Relaxed surfaces of ZrV2 (Fd-3m)

Miller indices refer to the conventional cell with roughly a = 7.3 Å. A slab's termination, or an adsorbate's site, needn't be the most stable one. Unless it was free, the lattice is the bulk crystal's, which may come from another functional.

A (311) slab (40 V and 20 Zr atoms), relaxed in PBEsol:
60
Lattice="8.8859 0 0 2.962 9.8237 0 0 0 25.9378" pbc="T T F"
V 5.238 5.109 7.755
Zr 8.191 1.49 8.374
Zr 9.698 6.499 8.362
V 2.135 1.888 8.717
V 3.044 4.491 8.707
V 7.29 4.507 8.667
V 3.814 6.87 8.685
V 4.509 9.516 8.713
V 8.884 9.362 8.778
Zr 5.19 2.477 8.871
Zr 6.676 7.337 8.858
V 9.632 3.764 9.687
V 11.202 8.703 9.707
Zr 3.737 0.22 10.533
Zr 5.229 5.123 10.559
V 8.208 5.59 10.637
V 6.716 0.677 10.685
V 2.992 3.102 10.712
V 7.442 3.088 10.669
V 4.515 8.036 10.739
V 8.932 7.999 10.654
Zr 2.269 6.017 11.017
Zr 0.747 1.112 11.085
V 5.227 2.452 11.896
V 6.715 7.346 11.878
Zr 9.598 3.812 12.673
Zr 11.098 8.702 12.697
V 2.955 1.807 12.952
V 7.384 1.792 12.984
V 3.702 4.242 12.969
V 4.449 6.677 12.986
V 8.907 6.692 12.954
V 5.183 9.154 12.969
Zr 8.155 9.606 13.241
Zr 6.692 4.672 13.265
V 2.178 6.032 14.042
V 0.69 1.138 14.059
Zr 5.136 2.467 14.921
Zr 6.658 7.372 14.853
V 2.89 0.448 15.199
V 4.413 5.382 15.226
V 7.359 0.485 15.284
V 8.083 2.894 15.301
V 8.849 5.397 15.269
V 9.575 7.807 15.253
Zr 2.176 3.361 15.379
Zr 3.668 8.265 15.405
V 8.05 9.605 16.231
V 6.659 4.72 16.25
Zr 0.729 1.147 17.08
Zr 2.215 6.007 17.067
V 4.361 3.993 17.231
V 5.269 6.596 17.221
V 5.858 8.792 17.225
V 10.369 8.945 17.16
V 3.591 1.614 17.253
V 9.001 3.977 17.271
Zr 6.593 1.985 17.576
Zr 8.1 6.994 17.564
V 2.166 3.375 18.183

A (311) slab (20 V and 10 Zr atoms), relaxed in PBEsol with the first 11 atoms held:
30
Lattice="5.1303 0 0 -2.5651 8.5076 0 0 0 25.1174" pbc="T T F"
V -1.283 8.121 11.055
Zr 3.848 3.48 11.875
V 1.283 1.934 12.149
V 0 6.187 12.149
V 2.565 6.187 12.149
Zr 3.848 0.387 12.422
V 1.283 4.254 13.242
Zr -1.283 8.121 14.063
V 0 2.32 14.336
V 2.565 2.32 14.336
V 1.283 6.574 14.336
Zr 1.283 2.757 7.575
V 3.848 1.129 7.941
V 0.06 5.392 7.926
V 2.505 5.392 7.926
Zr -1.283 8.129 8.093
V 3.848 3.504 8.863
Zr 1.283 7.363 9.692
V 0.023 1.555 9.867
V 2.542 1.555 9.867
V -1.283 5.841 9.894
Zr 1.283 4.269 10.242
Zr -1.283 5.034 14.568
V 3.848 0.419 15.356
Zr 1.283 4.278 16.24
V 3.848 2.851 16.395
V -0.081 6.932 16.421
V 2.647 6.932 16.421
Zr 1.283 1.159 16.695
V -1.283 4.95 17.357

A (100) slab (32 V and 16 Zr atoms), relaxed in PBEsol:
48
Lattice="5.1303 0 0 0 10.2605 0 0 0 29.5106" pbc="T T F"
V 1.131 3.848 7.705
V 4 3.848 7.705
Zr 0 1.303 8.435
Zr 0 6.393 8.435
V 2.565 2.571 9.259
V 2.565 5.125 9.259
V 2.565 7.748 9.425
V 2.565 10.208 9.425
Zr 0 3.848 10.244
Zr 0 8.978 10.241
V 1.275 1.25 11.04
V 3.855 1.25 11.04
V 1.275 6.445 11.04
V 3.855 6.445 11.04
Zr 2.565 3.848 12.003
Zr 2.565 8.978 12.056
V 0 2.528 12.928
V 0 5.167 12.928
V 0 0.002 12.971
V 0 7.694 12.971
Zr 2.565 1.277 13.832
Zr 2.565 6.418 13.832
V 1.289 3.848 14.713
V 3.841 3.848 14.713
V 1.276 8.978 14.798
V 3.854 8.978 14.798
Zr 0 1.288 15.678
Zr 0 6.407 15.678
V 2.565 2.564 16.54
V 2.565 5.132 16.54
V 2.565 0.037 16.583
V 2.565 7.658 16.583
Zr 0 3.848 17.454
Zr 0 8.978 17.507
V 1.29 1.315 18.471
V 3.84 1.315 18.471
V 1.29 6.38 18.471
V 3.84 6.38 18.471
Zr 2.565 3.848 19.269
Zr 2.565 8.978 19.267
V 0 2.618 20.085
V 0 5.077 20.085
V 0 7.701 20.251
V 0 10.255 20.251
Zr 2.565 1.262 21.076
Zr 2.565 6.433 21.076
V 1.434 8.978 21.806
V 3.696 8.978 21.806

A (111) slab (16 V and 8 Zr atoms), relaxed in PBEsol with the first 12 atoms held:
24
Lattice="5.1303 0 0 -2.5651 4.4429 0 0 0 30.1846" pbc="T T F"
Zr -1.283 3.702 11.689
V 3.848 0.74 12.212
Zr 1.283 2.221 12.736
V 0 0 14.307
V 2.565 0 14.307
V -1.283 2.221 14.307
Zr 1.283 2.221 15.878
V -1.283 3.702 16.401
Zr 3.848 0.74 16.925
V 1.283 0.74 18.496
V 0 2.962 18.496
V 2.565 2.962 18.496
Zr 3.848 0.74 7.636
V 1.283 2.221 8.197
Zr -1.283 3.702 8.64
V -0.009 1.476 10.08
V 2.574 1.476 10.08
V 1.283 3.712 10.08
Zr 3.848 0.74 20.089
V 1.283 2.221 20.67
Zr -1.283 3.702 21.156
V -0.02 1.47 22.582
V 2.585 1.47 22.582
V 1.283 3.725 22.582

A (110) slab (40 V and 20 Zr atoms), relaxed in PBEsol:
60
Lattice="7.2553 0 0 0 10.2605 0 0 0 27.8257" pbc="T T F"
V 1.72 6.416 7.758
V 5.523 8.971 7.758
Zr 4.603 1.241 8.821
V 0.01 2.561 8.844
Zr 2.657 3.894 8.824
Zr 4.518 6.438 8.768
Zr 2.728 8.952 8.764
V 7.223 0.045 8.868
V 0.023 5.073 8.865
V 7.25 7.693 8.931
V 1.787 1.308 10.044
V 5.474 3.821 10.053
V 1.853 6.413 10.071
V 5.39 8.979 10.071
V 3.638 2.565 11.237
V 3.6 0.013 11.291
Zr 6.346 1.301 11.346
Zr 0.925 3.83 11.345
V 3.651 5.119 11.299
Zr 6.351 6.379 11.342
V 3.619 7.697 11.342
Zr 0.892 9.01 11.34
V 1.821 1.289 12.606
V 5.468 3.84 12.609
V 1.852 6.415 12.645
V 5.38 8.974 12.652
V 7.24 0.004 13.927
Zr 4.535 1.29 13.901
V 0.028 2.572 13.916
Zr 2.765 3.848 13.913
V 0.028 5.124 13.91
Zr 4.535 6.405 13.925
V 7.24 7.691 13.899
Zr 2.685 8.978 13.913
V 1.852 1.28 15.181
V 5.468 3.855 15.217
V 1.821 6.406 15.22
V 5.38 8.982 15.173
Zr 6.351 1.317 16.484
V 3.651 2.576 16.526
Zr 0.925 3.866 16.481
Zr 6.346 6.394 16.48
V 3.6 7.683 16.535
Zr 0.892 8.946 16.486
V 3.619 10.259 16.483
V 3.638 5.13 16.589
V 1.853 1.282 17.755
V 5.474 3.874 17.772
V 1.787 6.387 17.781
V 5.39 8.977 17.754
V 7.25 0.003 18.895
V 0.023 2.622 18.961
Zr 2.657 3.802 19.002
V 0.01 5.134 18.981
Zr 4.603 6.455 19.004
V 7.223 7.651 18.958
Zr 4.518 1.258 19.058
Zr 2.728 9.004 19.062
V 1.72 1.28 20.068
V 5.523 8.984 20.068

A (211) slab (56 V and 28 Zr atoms), relaxed in PBEsol:
84
Lattice="5.1303 0 0 0 25.1331 0 0 0 25.3669" pbc="T T F"
V 2.668 2.156 7.728
V 5.028 2.156 7.728
V 3.848 0.001 8.248
Zr 3.848 4.751 8.297
Zr 3.848 7.903 8.295
V 1.283 6.256 8.407
Zr 3.848 17.298 8.366
Zr 3.848 20.363 8.376
V 3.848 12.648 8.452
V 1.283 18.801 8.472
V 2.647 10.538 9.027
V 5.048 10.538 9.027
V 2.649 23.03 9.047
V 5.047 23.03 9.047
Zr 1.283 0.491 9.633
Zr 1.283 3.684 9.731
V 1.283 8.439 9.711
Zr 1.283 13.055 9.684
Zr 1.283 16.206 9.732
V 3.848 2.107 9.767
V 3.848 14.553 9.771
V 1.283 20.934 9.758
V 2.589 6.336 10.37
V 5.106 6.336 10.37
V 2.576 18.815 10.453
V 5.119 18.815 10.453
V 1.283 10.503 11.119
V 1.283 23.057 11.105
Zr 3.848 8.939 11.162
Zr 3.848 12.049 11.222
V 3.848 16.682 11.163
Zr 3.848 21.477 11.209
Zr 3.848 24.617 11.158
V 3.848 4.221 11.261
V 0.036 2.113 11.924
V 2.53 2.113 11.924
V 0.026 14.638 11.914
V 2.539 14.638 11.914
Zr 1.283 4.725 12.71
V 3.848 6.283 12.683
Zr 1.283 7.841 12.657
V 1.283 12.576 12.707
Zr 1.283 17.266 12.681
V 3.848 18.85 12.683
Zr 1.283 20.434 12.686
V 1.283 25.124 12.66
V 0.036 10.454 13.443
V 2.53 10.454 13.443
V 0.026 23.062 13.453
V 2.539 23.062 13.453
Zr 3.848 0.518 14.144
V 3.848 8.345 14.106
V 1.283 2.063 14.248
Zr 3.848 3.628 14.205
Zr 3.848 13.082 14.209
Zr 3.848 16.223 14.158
V 3.848 21.018 14.204
V 1.283 14.642 14.262
V 2.576 18.885 14.914
V 5.119 18.885 14.914
V 2.589 6.231 14.997
V 5.106 6.231 14.997
Zr 1.283 8.882 15.636
V 3.848 10.459 15.6
V 1.283 16.766 15.609
Zr 1.283 21.494 15.635
V 3.848 23.146 15.595
V 1.283 4.128 15.656
Zr 1.283 12.075 15.734
Zr 1.283 24.644 15.683
V 2.647 2.029 16.34
V 5.048 2.029 16.34
V 2.649 14.67 16.32
V 5.047 14.67 16.32
V 1.283 18.899 16.895
V 3.848 25.051 16.915
V 1.283 6.31 16.959
Zr 3.848 17.336 16.991
Zr 3.848 20.402 17.001
Zr 3.848 4.664 17.072
Zr 3.848 7.816 17.07
V 3.848 12.566 17.119
V 2.668 10.411 17.639
V 5.028 10.411 17.639

A (331) slab (56 V and 28 Zr atoms), relaxed in PBEsol:
84
Lattice="10.2605 0 0 2.5651 11.1812 0 0 0 26.6514" pbc="T T F"
V 3.802 2.563 7.822
Zr 3.648 7.271 7.841
Zr 9.26 7.267 7.871
V 7.552 5.021 8.346
V 4.937 4.655 8.436
V 10.057 4.618 8.479
V 2.565 4.665 8.455
V 4.128 10.191 8.525
V 8.828 10.351 8.495
V 6.545 6.636 8.946
Zr 1.313 2.03 9.033
Zr 6.363 2.125 8.976
Zr 9.007 0.167 9.276
V 11.572 6.566 9.284
Zr 3.88 0.272 9.554
V 5.168 8.645 9.898
V 7.817 8.77 9.86
V 8.977 3.287 9.956
V 2.627 8.718 9.952
V 10.274 8.762 9.991
V 3.834 3.162 10.154
Zr 3.87 6.11 10.636
Zr 8.972 6.155 10.648
V 3.801 10.823 10.712
V 9.094 10.919 10.716
Zr 6.428 4.417 11.029
Zr 1.251 4.357 11.093
V 7.77 1.79 11.528
V 6.434 7.422 11.548
V 10.238 1.75 11.585
V 11.543 7.323 11.63
V 2.518 1.719 11.775
V 5.207 1.766 11.763
Zr 11.556 10.298 12.203
Zr 6.433 10.282 12.298
V 8.96 3.812 12.527
V 3.865 3.797 12.611
Zr 3.884 8.533 12.638
Zr 8.951 8.551 12.654
V 1.283 0.294 13.326
V 6.413 0.294 13.326
V 2.565 5.885 13.326
V 5.199 5.9 13.292
V 7.695 5.885 13.326
V 10.192 5.869 13.36
Zr 1.246 3.237 14.014
Zr 6.439 3.219 13.997
V 11.525 7.972 14.04
V 6.431 7.958 14.124
Zr 3.835 1.472 14.448
Zr 8.957 1.487 14.353
V 10.184 10.003 14.889
V 2.613 10.05 14.877
V 3.848 4.447 15.021
V 8.957 4.347 15.103
V 5.153 10.02 15.067
V 7.621 9.98 15.123
Zr 3.879 7.412 15.558
Zr 8.963 7.353 15.623
V 1.329 0.947 15.939
V 6.297 0.85 15.936
Zr 6.418 5.615 16.003
Zr 11.521 5.66 16.015
V 11.556 8.607 16.498
V 5.117 3.008 16.66
V 2.503 3.051 16.699
V 6.414 8.483 16.695
V 7.574 3 16.792
V 10.222 3.124 16.753
Zr 8.946 0.316 17.098
Zr 3.819 0.422 17.375
V 3.818 5.204 17.367
Zr 3.817 9.74 17.618
V 8.846 5.133 17.705
Zr 9.027 9.644 17.675
V 1.002 1.579 18.126
V 6.563 1.418 18.156
V 2.566 7.105 18.197
V 10.454 7.115 18.216
V 5.334 7.152 18.172
V 7.839 6.749 18.305
Zr 1.482 4.498 18.81
Zr 6.131 4.503 18.781
V 11.588 9.207 18.829

A (210) slab (28 V and 14 Zr atoms), relaxed in PBEsol with the first 15 atoms held:
42
Lattice="7.2553 0 0 -3.6276 8.1117 0 0 0 25.9508" pbc="T T F"
V 1.814 1.622 11.15
V 0 5.678 11.15
Zr 2.721 4.461 11.556
V 0 3.245 11.961
V 1.814 7.301 11.961
Zr 4.535 2.028 12.367
V 0 0.811 12.773
V -1.814 4.867 12.773
Zr -0.907 7.706 13.178
V 1.814 2.434 13.584
V 3.628 6.489 13.584
Zr 0.907 5.273 13.989
V 5.441 0 14.395
V 3.628 4.056 14.395
Zr -0.907 2.839 14.801
Zr 4.409 0.377 7.758
V -3.395 7.639 8.04
V 5.026 3.249 8.18
Zr -1.036 6.017 8.414
V 1.639 0.648 8.661
V 3.437 5.096 8.739
Zr 0.8 3.654 9.095
V 3.475 2.429 9.505
V 1.845 6.47 9.521
Zr 6.285 1.235 9.955
V 5.381 4.094 10.325
V -0.041 8.004 10.275
Zr -2.745 6.907 10.798
V 3.644 1.601 15.25
V -1.853 5.637 15.278
Zr 0.9 0.395 15.568
V 1.769 3.223 16.009
V -0.044 7.356 16.01
Zr 2.629 6.078 16.432
V 5.486 0.88 16.812
V -0.151 4.863 16.765
Zr 4.452 3.668 17.267
V -0.066 2.306 17.539
V -2.032 6.676 17.723
Zr 2.677 1.287 17.946
V 1.639 4.003 18.141
V -3.365 7.866 18.274
